Relaxed surfaces of Bi3CuLa5 (P63/mcm)

Miller indices refer to the conventional cell with roughly a = 9.6 Å, c = 6.5 Å. A slab's termination, or an adsorbate's site, needn't be the most stable one. Unless it was free, the lattice is the bulk crystal's, which may come from another functional.

A (10-10) slab (12 Bi, 4 Cu and 20 La atoms), relaxed in PBEsol:
36
Lattice="6.6082 0 0 0 9.71 0 0 0 30.4909" pbc="T T F"
Bi 4.956 1.999 7.814
Bi 1.652 7.711 7.814
La 0 4.855 8.345
La 3.304 4.855 8.345
La 1.652 1.188 8.722
La 4.956 8.522 8.722
Cu 0 0 10.941
Cu 3.304 0 10.941
Bi 1.652 3.66 11.029
Bi 4.956 6.05 11.029
La 4.956 2.465 11.069
La 1.652 7.245 11.069
La 1.652 1.217 13.214
La 4.956 8.493 13.214
La 0 4.855 13.825
La 3.304 4.855 13.825
Bi 4.956 1.868 14.291
Bi 1.652 7.842 14.291
Bi 1.652 2.987 16.2
Bi 4.956 6.723 16.2
La 0 0 16.666
La 3.304 0 16.666
La 4.956 3.638 17.277
La 1.652 6.072 17.277
La 1.652 2.39 19.422
La 4.956 7.32 19.422
Bi 4.956 1.195 19.462
Bi 1.652 8.516 19.462
Cu 0 4.855 19.55
Cu 3.304 4.855 19.55
La 4.956 3.667 21.769
La 1.652 6.043 21.769
La 0 0 22.146
La 3.304 0 22.146
Bi 1.652 2.856 22.677
Bi 4.956 6.854 22.677

A (11-20) slab (18 Bi, 6 Cu and 30 La atoms), relaxed in PBEsol:
54
Lattice="6.6082 0 0 0 16.8183 0 0 0 30.3711" pbc="T T F"
La 4.956 0 8.389
Bi 4.956 3.335 8.564
Bi 4.956 13.484 8.564
La 1.652 2.372 9.009
La 1.652 14.446 9.009
Bi 4.956 8.409 9.349
Cu 0.409 0 10.198
Cu 2.895 0 10.198
La 3.373 5.734 10.325
La 6.539 5.734 10.325
La 3.373 11.084 10.325
La 6.539 11.084 10.325
La 4.956 2.085 11.6
Bi 1.652 8.409 11.613
La 4.956 14.733 11.6
Bi 1.652 3.243 12.15
Bi 1.652 13.575 12.15
La 1.652 0 12.807
La 4.956 8.409 12.778
Bi 4.956 5.146 13.285
Bi 4.956 11.673 13.285
La 1.652 6.189 13.964
La 1.652 10.629 13.964
Bi 4.956 0 14.104
La 0 2.798 15.186
La 3.304 2.798 15.186
Cu 0 8.409 15.186
Cu 3.304 8.409 15.186
La 0 14.02 15.186
La 3.304 14.02 15.186
Bi 1.652 0 16.267
La 4.956 6.189 16.407
La 4.956 10.629 16.407
Bi 1.652 5.146 17.086
Bi 1.652 11.673 17.086
La 4.956 0 17.565
La 1.652 8.409 17.593
Bi 4.956 3.243 18.221
Bi 4.956 13.575 18.221
La 1.652 2.085 18.771
Bi 4.956 8.409 18.758
La 1.652 14.733 18.771
La 0.069 5.734 20.047
La 3.235 5.734 20.047
La 0.069 11.084 20.047
La 3.235 11.084 20.047
Cu 3.713 0 20.173
Cu 6.199 0 20.173
Bi 1.652 8.409 21.022
La 4.956 2.372 21.362
La 4.956 14.446 21.362
Bi 1.652 3.335 21.808
Bi 1.652 13.484 21.808
La 1.652 0 21.982

A (10-12) slab (24 Bi, 8 Cu and 40 La atoms), relaxed in PBEsol:
72
Lattice="9.71 0 0 0 18.0699 0 0 0 27.9409" pbc="T T F"
Cu 0.032 18.012 8.002
Bi 1.691 3.509 8.259
Bi 3.188 12.529 8.261
La 8.444 2.393 8.786
La 6.178 11.534 8.791
La 0.213 6.31 8.877
La 4.644 15.348 8.862
Bi 5.784 0.507 9.299
Bi 8.75 9.532 9.273
La 2.36 0.665 9.606
La 2.451 9.738 9.639
La 0.243 12.802 9.742
La 4.593 3.761 9.757
La 6.154 7.732 10.327
La 8.44 16.771 10.262
Bi 3.044 6.678 10.561
Bi 1.838 15.677 10.586
Bi 7.746 4.835 10.971
Bi 6.811 13.885 10.982
Cu 4.919 10.26 11.148
Cu 9.627 1.254 11.369
La 1.198 3.869 11.683
La 3.663 12.862 11.701
La 0.024 7.604 11.927
La 4.839 16.639 11.931
La 7.044 1.86 12.346
La 7.445 10.879 12.332
Bi 3.67 1.844 12.48
Bi 1.137 10.875 12.475
La 4.836 5.013 12.905
La 0.011 14.051 12.907
La 3.538 8.825 13.397
La 1.361 17.805 13.452
Bi 6.717 7.88 13.601
Bi 7.873 16.963 13.58
Cu 0.008 2.39 13.936
Cu 4.863 11.478 14.005
Bi 1.862 5.988 14.34
Bi 3.018 14.975 14.361
La 8.393 5.043 14.544
La 6.217 14.133 14.489
La 9.691 8.856 15.036
La 4.866 17.887 15.034
Bi 5.992 2.994 15.466
Bi 8.525 12.024 15.461
La 2.59 2.989 15.608
La 2.189 12.008 15.595
La 4.879 6.264 16.014
La 9.694 15.3 16.01
La 8.518 1.006 16.24
La 6.053 10 16.258
Cu 4.772 12.615 16.572
Cu 0.064 3.608 16.792
Bi 2.891 9.033 16.97
Bi 1.956 18.053 16.959
Bi 7.899 7.19 17.38
Bi 6.693 16.261 17.355
La 1.299 6.136 17.614
La 3.585 15.168 17.679
La 5.098 1.066 18.198
La 9.448 10.108 18.184
La 7.306 4.13 18.301
La 7.215 13.203 18.335
Bi 0.929 13.362 18.642
Bi 3.895 4.336 18.668
La 1.323 2.334 19.15
La 5.068 7.558 19.064
La 9.499 16.59 19.079
La 3.589 11.475 19.154
Bi 8.043 1.339 19.68
Bi 6.546 10.36 19.682
Cu 4.887 13.926 19.939
